Relaxed structures from a DFT study of one Pd atom on free-standing monolayer 1H-WSe2 with a vacancy of one W and three of its Se neighbours (cut from the upper face)

They can include metastable forms and reference structures, such as a clean host or a free molecule. Learned potentials proposed many of the starting structures, and made any amorphous part.

A slab (PdSe51W26), relaxed in r2SCAN+rVV10:
78
Lattice="14.8463 8.5715 0 -14.8463 8.5715 0 0 0 17" pbc="T T F"
Se -3.284 1.897 6.745
Se -1.678 4.845 6.721
Se 9.806 7.602 6.718
Se 0.047 1.853 6.777
Se 8.192 4.733 6.833
Se 1.672 4.796 6.773
Se -0.003 7.681 6.834
Se -3.318 13.296 6.772
Se -1.602 16.169 6.753
Se 4.91 4.732 6.855
Se -8.271 4.776 6.944
Se -4.968 4.752 6.877
Se -9.978 7.576 6.914
Se -6.636 7.604 6.907
Se -3.328 7.641 6.862
Se 3.292 7.65 6.866
Se 6.563 7.633 6.862
Se -11.616 10.337 6.904
Se -8.302 10.444 6.879
Se -4.979 10.466 6.866
Se -1.643 10.525 6.853
Se 1.651 10.54 6.878
Se 4.943 10.517 6.906
Se 8.247 10.499 6.876
Se 3.297 13.427 6.913
Se 0.087 13.465 6.901
W -1.531 2.951 8.307
W 11.522 8.423 8.303
W 1.526 2.925 8.399
W -0.011 5.714 8.443
W 9.891 5.724 8.44
W -1.769 14.365 8.393
W -4.881 2.818 8.496
W 4.895 2.841 8.533
W -3.282 5.697 8.499
W 3.266 5.715 8.511
W 6.563 5.71 8.508
W -4.968 8.576 8.545
W -1.664 8.605 8.508
W 1.642 8.61 8.524
W 4.934 8.587 8.545
W 8.27 8.567 8.498
Pd 14.371 8.814 8.547
W -6.635 11.417 8.524
W -3.316 11.457 8.509
W -0.014 11.485 8.531
W -9.925 5.731 8.62
W -6.586 5.704 8.578
W -11.596 8.467 8.628
W -8.293 8.56 8.568
W 6.614 11.423 8.577
W 3.287 11.475 8.567
W 1.715 14.385 8.625
Se -2.988 1.724 9.998
Se -13.536 7.817 9.995
Se 3.115 1.93 10.149
Se -1.585 4.687 10.115
Se 1.562 4.734 10.146
Se 8.249 4.783 10.145
Se -0.018 7.609 10.146
Se 9.994 7.601 10.112
Se -3.316 13.426 10.141
Se -0.113 13.484 10.146
Se -4.882 4.704 10.191
Se 4.911 4.756 10.183
Se -6.603 7.624 10.228
Se -3.288 7.607 10.176
Se 3.27 7.618 10.191
Se 6.613 7.617 10.176
Se 8.33 10.448 10.191
Se -8.297 10.49 10.205
Se -4.961 10.503 10.19
Se -1.663 10.513 10.182
Se 1.612 10.514 10.204
Se 4.942 10.479 10.227
Se -8.23 4.752 10.255
Se -9.937 7.655 10.282
Se 3.247 13.352 10.28

A slab (PdSe51W26), relaxed in r2SCAN+rVV10:
78
Lattice="14.8463 8.5715 0 -14.8463 8.5715 0 0 0 17" pbc="T T F"
Pd 11.965 8.235 6.164
Se -3.241 1.972 7.284
Se -1.641 4.859 7.338
Se 9.802 7.579 7.335
Se 1.712 4.813 7.383
Se 6.581 7.634 7.449
Se 0.026 7.667 7.449
Se -11.54 10.414 7.432
Se -6.61 13.314 7.442
Se -3.27 13.306 7.393
Se -8.253 4.786 7.506
Se -4.943 4.766 7.461
Se 4.956 4.758 7.458
Se -9.921 7.608 7.473
Se -6.594 7.617 7.479
Se -3.296 7.648 7.454
Se 3.322 7.655 7.466
Se -8.248 10.469 7.467
Se -4.943 10.472 7.464
Se -1.623 10.503 7.468
Se 1.675 10.509 7.477
Se 4.967 10.509 7.486
Se 8.263 10.504 7.455
Se 0.079 13.38 7.451
Se 3.303 13.391 7.489
Se 0.088 1.771 7.644
Se -1.229 16.294 7.898
W -1.578 2.957 8.908
W 11.541 8.516 8.882
W 1.671 2.95 9.012
W -4.864 2.826 9.077
W 4.937 2.852 9.118
W -6.574 5.718 9.148
W -3.262 5.723 9.099
W 0.024 5.715 9.066
W 3.308 5.738 9.119
W 6.605 5.727 9.112
W -8.249 8.57 9.137
W -4.939 8.575 9.137
W -1.639 8.588 9.118
W 1.673 8.597 9.132
W 4.966 8.591 9.141
W 8.254 8.579 9.097
W -6.594 11.426 9.125
W -3.297 11.445 9.124
W 6.628 11.439 9.149
W 0.022 11.462 9.136
W 3.317 11.46 9.149
W -1.676 14.224 9.061
W -4.914 14.284 9.062
W -9.918 5.749 9.166
W -11.537 8.572 9.152
W 1.669 14.308 9.177
Se -13.629 7.905 10.145
Se -3.012 1.758 10.616
Se -1.587 4.705 10.717
Se 10.01 7.64 10.678
Se 3.19 1.935 10.768
Se -4.882 4.715 10.766
Se -8.232 4.776 10.814
Se 1.626 4.758 10.758
Se 4.957 4.765 10.779
Se 8.28 4.788 10.756
Se -6.585 7.623 10.81
Se -3.274 7.609 10.786
Se 0.012 7.606 10.763
Se 3.313 7.63 10.8
Se 6.635 7.629 10.787
Se -9.932 7.676 10.826
Se -8.257 10.491 10.79
Se -4.939 10.487 10.796
Se -1.636 10.492 10.788
Se 1.657 10.498 10.804
Se 4.975 10.494 10.815
Se 8.336 10.473 10.772
Se -3.302 13.38 10.777
Se -0.048 13.417 10.795
Se 3.263 13.368 10.836

A slab (PdSe51W26), relaxed in r2SCAN+rVV10:
78
Lattice="14.8463 8.5715 0 -14.8463 8.5715 0 0 0 17" pbc="T T F"
Pd -1.143 2.66 6.166
Se -1.665 4.861 7.334
Se 9.817 7.564 7.336
Se 11.517 10.392 7.283
Se 1.685 4.749 7.39
Se -3.323 7.625 7.447
Se 0.009 7.637 7.439
Se -11.549 10.383 7.448
Se -6.628 13.287 7.447
Se -3.315 13.253 7.381
Se 0.056 13.359 7.431
Se -4.968 4.734 7.453
Se 4.937 4.726 7.466
Se -9.948 7.587 7.488
Se -6.619 7.586 7.484
Se 3.304 7.616 7.461
Se 6.573 7.602 7.452
Se -8.265 10.438 7.474
Se -4.97 10.438 7.463
Se -1.645 10.472 7.456
Se 1.654 10.48 7.465
Se 4.95 10.474 7.477
Se 8.245 10.469 7.459
Se 6.573 13.326 7.504
Se 3.294 13.359 7.472
Se -1.493 16.179 7.641
Se 0.12 1.484 7.899
W -1.606 2.888 8.881
W 11.496 8.46 8.907
W -1.722 14.219 9.01
W 1.688 2.909 9.059
W -6.594 5.682 9.147
W -3.305 5.704 9.095
W 0.017 5.684 9.058
W 3.285 5.704 9.121
W 6.587 5.696 9.115
W -8.267 8.54 9.146
W -4.959 8.546 9.138
W 8.257 8.535 9.097
W -1.659 8.558 9.109
W 1.652 8.568 9.122
W 4.948 8.561 9.135
W -9.918 11.393 9.133
W -6.61 11.396 9.13
W -3.317 11.408 9.117
W -0.004 11.441 9.116
W 3.298 11.43 9.136
W 6.606 11.405 9.146
W 9.965 11.37 9.075
W -4.938 14.265 9.064
W -11.559 8.544 9.175
W 1.653 14.276 9.151
W 4.906 14.286 9.165
Se 1.184 16.421 10.147
Se 11.815 10.301 10.615
Se -1.613 4.653 10.676
Se 9.977 7.594 10.715
Se 3.201 1.905 10.793
Se -4.904 4.687 10.77
Se 1.605 4.741 10.774
Se 4.94 4.742 10.785
Se -9.948 7.633 10.834
Se -6.602 7.588 10.813
Se -3.292 7.582 10.785
Se -0.009 7.577 10.754
Se 3.292 7.604 10.793
Se 6.617 7.602 10.784
Se 8.32 10.442 10.764
Se -8.265 10.459 10.802
Se -4.953 10.458 10.798
Se -1.65 10.466 10.777
Se 1.63 10.476 10.788
Se 4.95 10.463 10.808
Se -6.583 13.329 10.761
Se 3.231 13.334 10.825
Se 6.592 13.312 10.812
Se -3.31 13.355 10.756
Se -0.083 13.411 10.766

A slab (PdSe51W26), relaxed in r2SCAN+rVV10:
78
Lattice="14.8463 8.5715 0 -14.8463 8.5715 0 0 0 17" pbc="T T F"
Se 0.057 1.812 6.74
Se -1.658 4.814 6.723
Se 9.845 7.594 6.724
Se -1.542 16.181 6.744
Se 4.922 4.725 6.85
Se 1.679 4.789 6.756
Se 0.006 7.669 6.829
Se 11.604 10.439 6.777
Se -1.635 10.511 6.85
Se -6.643 13.296 6.829
Se -3.311 13.288 6.756
Se -4.955 4.735 6.871
Se -9.997 7.584 6.926
Se -6.632 7.595 6.9
Se -3.316 7.622 6.856
Se 3.304 7.64 6.862
Se 6.584 7.625 6.856
Se -11.618 10.357 6.899
Se -8.293 10.434 6.87
Se -4.969 10.455 6.862
Se 1.66 10.529 6.869
Se 4.949 10.511 6.9
Se 8.264 10.488 6.871
Se 6.575 13.342 6.939
Se 0.063 13.446 6.899
Se 3.276 13.43 6.926
Pd -14.532 8.39 8.177
W -1.494 2.939 8.314
W 11.55 8.388 8.315
W 1.504 2.932 8.38
W 0.004 5.701 8.436
W -4.939 14.282 8.436
W -1.792 14.367 8.381
W 4.906 2.831 8.523
W -3.266 5.678 8.495
W 3.272 5.7 8.503
W 6.574 5.703 8.502
W -4.958 8.56 8.537
W -1.657 8.591 8.502
W 1.651 8.602 8.518
W 4.95 8.578 8.537
W 8.292 8.554 8.496
W -6.629 11.405 8.518
W 9.977 11.379 8.495
W -3.304 11.452 8.503
W -0.003 11.471 8.523
W -6.579 5.695 8.569
W -11.623 8.474 8.633
W -8.288 8.556 8.565
W 6.62 11.414 8.569
W 3.288 11.464 8.565
W 4.918 14.299 8.617
W 1.692 14.394 8.633
Se 11.867 10.287 9.996
Se 3.107 1.938 10.136
Se -1.566 4.677 10.121
Se 1.567 4.721 10.145
Se 8.258 4.771 10.139
Se -0.007 7.599 10.138
Se 10.009 7.582 10.122
Se -3.31 13.419 10.146
Se -0.129 13.475 10.135
Se -4.874 4.695 10.184
Se 4.92 4.748 10.174
Se -6.595 7.614 10.22
Se -3.279 7.59 10.17
Se 3.282 7.607 10.18
Se 6.629 7.609 10.171
Se 8.34 10.438 10.184
Se -8.29 10.481 10.202
Se -4.951 10.49 10.18
Se -1.656 10.501 10.174
Se 1.621 10.503 10.202
Se 4.951 10.469 10.22
Se 6.62 13.316 10.245
Se 1.472 16.288 10.202
Se -9.928 7.651 10.277
Se 3.252 13.337 10.276

A slab (PdSe51W26), relaxed in r2SCAN+rVV10:
78
Lattice="14.8463 8.5715 0 -14.8463 8.5715 0 0 0 17" pbc="T T F"
Se -0.023 1.989 6.707
Se 1.709 16.133 6.707
Se 3.298 1.906 6.796
Se -1.69 4.842 6.826
Se 1.669 4.865 6.806
Se -9.8 7.587 6.806
Se 11.541 10.474 6.841
Se -0.007 13.331 6.841
Se 3.347 13.26 6.826
Se -4.946 4.74 6.947
Se 4.932 4.749 6.939
Se 9.824 7.6 6.852
Se -0.013 7.679 6.935
Se -8.268 10.47 6.939
Se 1.631 10.491 6.946
Se -3.354 13.281 6.852
Se 6.642 13.294 6.935
Se 8.202 4.737 6.951
Se -6.578 7.606 6.96
Se -3.311 7.64 6.963
Se 3.297 7.645 6.96
Se 6.572 7.607 6.968
Se -4.973 10.461 6.968
Se -1.659 10.495 6.957
Se 4.96 10.457 6.963
Se 8.259 10.46 6.957
Se 13.349 7.708 7.068
Pd 0.468 0.272 8.361
W -1.562 2.911 8.381
W 1.533 2.927 8.353
W -11.546 8.437 8.354
W 11.507 8.482 8.428
W -1.748 14.297 8.427
W 1.739 14.336 8.38
W -0.008 5.708 8.526
W 4.938 14.284 8.526
W 4.876 2.816 8.559
W -6.584 5.695 8.617
W -3.286 5.701 8.595
W 3.269 5.699 8.585
W 6.563 5.697 8.622
W 9.901 5.718 8.562
W 8.257 8.544 8.613
W -8.277 8.554 8.585
W -4.956 8.567 8.64
W -1.66 8.594 8.623
W 1.639 8.595 8.617
W 4.941 8.57 8.64
W -6.632 11.408 8.622
W 3.293 11.449 8.595
W 6.611 11.41 8.622
W 9.948 11.392 8.586
W -3.319 11.452 8.613
W -0.008 11.493 8.586
Se 2.998 1.732 10.061
Se -3.048 1.768 10.122
Se 0.007 13.622 10.121
Se -1.586 4.666 10.191
Se 1.572 4.656 10.177
Se -10.029 7.606 10.177
Se 9.982 7.602 10.232
Se -3.272 13.418 10.232
Se 3.247 13.439 10.19
Se -4.912 4.714 10.268
Se 4.883 4.699 10.259
Se 8.249 4.764 10.259
Se -6.634 7.607 10.28
Se -3.29 7.598 10.288
Se -0.008 7.59 10.251
Se 3.27 7.596 10.28
Se 6.601 7.603 10.293
Se -8.337 10.452 10.259
Se -4.962 10.489 10.293
Se -1.642 10.535 10.273
Se 1.626 10.534 10.268
Se 4.934 10.497 10.288
Se 8.302 10.456 10.273
Se 6.568 13.343 10.25

A slab (PdSe51W26), relaxed in r2SCAN+rVV10:
78
Lattice="14.8463 8.5715 0 -14.8463 8.5715 0 0 0 17" pbc="T T F"
Se -1.661 4.833 6.719
Se 9.832 7.586 6.721
Se 11.582 10.451 6.746
Se 0.064 1.859 6.753
Se 1.693 4.781 6.772
Se 0.017 7.666 6.833
Se -6.633 13.288 6.834
Se -3.298 13.281 6.773
Se -1.56 16.161 6.779
Se -4.949 4.735 6.876
Se 4.931 4.715 6.853
Se -9.959 7.558 6.913
Se -6.617 7.588 6.906
Se -3.309 7.626 6.862
Se 3.313 7.634 6.866
Se 6.585 7.616 6.862
Se -11.597 10.319 6.901
Se -8.282 10.427 6.878
Se -4.959 10.45 6.866
Se -1.623 10.508 6.855
Se 1.671 10.523 6.879
Se 4.963 10.5 6.906
Se 8.267 10.482 6.877
Se 6.595 13.33 6.944
Se 0.106 13.446 6.903
Se 3.316 13.408 6.914
W -1.513 2.936 8.303
W 11.545 8.405 8.307
W 1.543 2.905 8.393
W 0.009 5.699 8.44
W -4.934 14.279 8.443
W -1.751 14.341 8.399
Pd -0.426 0.277 8.548
W -3.264 5.681 8.498
W 3.287 5.698 8.509
W 6.582 5.693 8.508
W 8.291 8.549 8.5
W -4.949 8.56 8.544
W -1.644 8.588 8.508
W 1.662 8.593 8.524
W 4.955 8.57 8.544
W -9.934 11.396 8.531
W -6.616 11.4 8.524
W -3.297 11.441 8.511
W 9.986 11.373 8.496
W 0.007 11.467 8.533
W -6.566 5.687 8.577
W -11.58 8.449 8.625
W -8.275 8.542 8.567
W 6.633 11.406 8.578
W 3.307 11.457 8.568
W 4.941 14.285 8.619
W 1.735 14.363 8.628
Se 11.879 10.28 9.998
Se 1.328 16.368 9.994
Se 3.133 1.911 10.145
Se -1.566 4.671 10.112
Se 1.582 4.714 10.141
Se 0.002 7.592 10.146
Se 10.014 7.584 10.116
Se -6.579 13.337 10.146
Se -3.299 13.406 10.146
Se -0.095 13.464 10.149
Se -4.863 4.688 10.191
Se 4.93 4.739 10.182
Se -6.585 7.607 10.227
Se -3.27 7.59 10.176
Se 3.29 7.6 10.19
Se 6.634 7.599 10.176
Se 8.351 10.431 10.191
Se -8.28 10.474 10.203
Se -4.942 10.486 10.191
Se -1.644 10.495 10.183
Se 1.633 10.496 10.205
Se 4.962 10.461 10.228
Se -9.92 7.639 10.28
Se 3.269 13.334 10.281
Se 6.635 13.307 10.254

A slab (PdSe51W26), relaxed in r2SCAN+rVV10:
78
Lattice="14.8463 8.5715 0 -14.8463 8.5715 0 0 0 17" pbc="T T F"
Se 11.529 10.482 6.748
Se -1.677 4.812 6.787
Se 1.692 4.817 6.819
Se 9.837 7.611 6.787
Se -11.54 10.463 6.842
Se -3.33 13.262 6.82
Se 0.011 13.327 6.842
Se 8.222 4.75 6.882
Se -4.975 4.754 6.895
Se 4.942 4.769 6.895
Se -9.948 7.623 6.9
Se -6.628 7.609 6.912
Se -3.329 7.626 6.886
Se -0.006 7.641 6.882
Se 6.574 7.635 6.887
Se 3.301 7.652 6.897
Se -8.267 10.47 6.906
Se -4.98 10.452 6.897
Se -1.663 10.472 6.895
Se 1.641 10.49 6.906
Se 4.939 10.5 6.912
Se 8.238 10.496 6.895
Se 6.562 13.35 6.929
Se 3.267 13.369 6.9
Se 0.093 1.756 7.132
Se -1.479 16.178 7.132
Pd 1.051 16.532 7.257
W -1.648 2.896 8.355
W 11.51 8.544 8.355
W 1.7 2.963 8.462
W -3.298 5.707 8.535
W -0.002 5.692 8.504
W 6.588 5.731 8.549
W -1.673 8.565 8.549
W 8.251 8.567 8.535
W 9.95 11.394 8.522
W -1.72 14.183 8.463
W -4.934 14.292 8.505
W 4.92 2.865 8.557
W -6.609 5.709 8.578
W 3.288 5.744 8.557
W -11.537 8.641 8.564
W -8.278 8.564 8.575
W -4.971 8.559 8.572
W 1.643 8.582 8.562
W 4.945 8.59 8.572
W -6.615 11.423 8.562
W -3.334 11.416 8.557
W -0.025 11.443 8.557
W 6.593 11.434 8.578
W 3.287 11.451 8.575
W 1.591 14.235 8.564
W 4.885 14.318 8.578
Se 1.241 16.422 9.662
Se -1.622 4.675 10.141
Se 9.982 7.632 10.141
Se 11.771 10.343 10.1
Se 3.198 1.954 10.225
Se -4.922 4.717 10.206
Se 1.611 4.77 10.202
Se 4.942 4.777 10.218
Se 8.26 4.786 10.194
Se -6.619 7.611 10.244
Se -3.306 7.592 10.221
Se -0.019 7.59 10.194
Se 3.29 7.635 10.234
Se 6.614 7.632 10.221
Se -8.276 10.487 10.227
Se -4.971 10.469 10.234
Se -1.67 10.468 10.218
Se 1.623 10.488 10.227
Se 4.942 10.492 10.244
Se 8.296 10.469 10.206
Se 6.567 13.347 10.234
Se -3.329 13.356 10.203
Se -0.097 13.389 10.225
Se -9.961 7.659 10.252
Se 3.229 13.361 10.252
